Relaxed structures: Cmcm TiSi2(001) on P63/mmc MoSe2(0001)

5 cells of TiSi2(001) on 13 of MoSe2(0001), with [3-10] along [5-4-10]; the film is strained by +4.8% and −1.0% in the plane and −1.3% along its normal. The learned potential PET-MAD placed the film on the substrate, for up to three pairs of terminations. DFT then relaxed up to 6 Å on each side of the interface, with the rest of the substrate held and the rest of the film rigid, and the same atoms of each slab alone.

The strained slab of Cmcm TiSi2(001) alone (70 Si and 35 Ti atoms), relaxed in r2SCAN+rVV10:
105
Lattice="-1.655 8.5995 0 -13.2399 -5.733 0 0 0 24" pbc="T T F"
Si -11.679 -3.419 6.609
Si -9.362 -0.552 6.609
Si -7.045 2.314 6.61
Si -4.728 5.181 6.609
Si -2.411 8.047 6.609
Si -6.082 -0.923 6.751
Ti -12.013 -0.75 6.821
Ti -3.408 -0.75 6.821
Si -12.371 1.943 6.751
Si -3.765 1.944 6.75
Ti -9.697 2.116 6.821
Ti -1.091 2.116 6.821
Si -10.054 4.811 6.75
Si -1.448 4.81 6.75
Ti -7.38 4.983 6.821
Ti -9.974 -2.468 8.45
Si -7.29 -2.312 8.402
Ti -7.657 0.398 8.45
Si -13.578 0.554 8.402
Si -4.972 0.554 8.402
Ti -13.945 3.265 8.45
Ti -5.34 3.265 8.45
Si -11.261 3.421 8.402
Si -2.655 3.421 8.402
Ti -3.023 6.131 8.45
Si -12.767 -2.53 8.489
Si -10.45 0.337 8.489
Si -1.844 0.337 8.489
Si -8.133 3.203 8.489
Si -5.816 6.07 8.489
Si -11.537 -3.565 10.233
Si -6.114 -0.898 10.221
Ti -12.043 -0.737 10.248
Si -9.22 -0.699 10.233
Ti -3.437 -0.737 10.248
Si -12.403 1.968 10.221
Si -3.797 1.968 10.221
Ti -9.726 2.13 10.248
Ti -1.12 2.13 10.248
Si -6.903 2.168 10.233
Si -10.086 4.835 10.221
Si -1.48 4.835 10.221
Ti -7.409 4.996 10.248
Si -4.586 5.034 10.233
Si -2.269 7.901 10.233
Si -12.776 -2.533 12.003
Ti -9.95 -2.492 12.003
Si -7.274 -2.322 12.003
Si -10.459 0.334 12.003
Si -1.853 0.334 12.003
Ti -7.633 0.374 12.003
Si -13.562 0.544 12.003
Si -4.957 0.544 12.003
Ti -13.922 3.241 12.003
Si -8.142 3.2 12.003
Ti -5.316 3.241 12.003
Si -11.245 3.411 12.003
Si -2.64 3.411 12.003
Si -5.825 6.067 12.003
Ti -2.999 6.107 12.003
Si -11.524 -3.581 13.747
Si -6.122 -0.902 13.739
Ti -12.055 -0.727 13.709
Si -9.206 -0.714 13.747
Ti -3.449 -0.727 13.709
Si -12.411 1.964 13.739
Si -3.805 1.964 13.739
Ti -9.738 2.139 13.709
Ti -1.132 2.139 13.709
Si -6.889 2.152 13.747
Si -10.094 4.831 13.739
Si -1.488 4.831 13.739
Ti -7.421 5.006 13.709
Si -4.573 5.019 13.747
Si -2.256 7.885 13.747
Si -12.78 -2.517 15.468
Ti -9.966 -2.474 15.516
Si -7.277 -2.336 15.534
Si -10.463 0.35 15.468
Ti -7.649 0.392 15.516
Si -1.857 0.35 15.468
Si -13.566 0.531 15.534
Si -4.96 0.531 15.534
Si -8.146 3.216 15.468
Ti -13.938 3.259 15.516
Ti -5.332 3.259 15.516
Si -11.249 3.397 15.534
Si -2.643 3.397 15.534
Si -5.829 6.083 15.468
Ti -3.015 6.125 15.516
Si -6.088 -0.943 17.184
Ti -12.015 -0.755 17.168
Ti -3.409 -0.754 17.168
Si -12.377 1.923 17.184
Si -3.771 1.923 17.184
Ti -9.698 2.112 17.168
Ti -1.092 2.112 17.168
Si -10.06 4.79 17.184
Si -1.454 4.79 17.184
Ti -7.381 4.978 17.168
Si -11.705 -3.402 17.37
Si -9.388 -0.535 17.37
Si -7.071 2.331 17.37
Si -4.754 5.198 17.37
Si -2.437 8.064 17.37
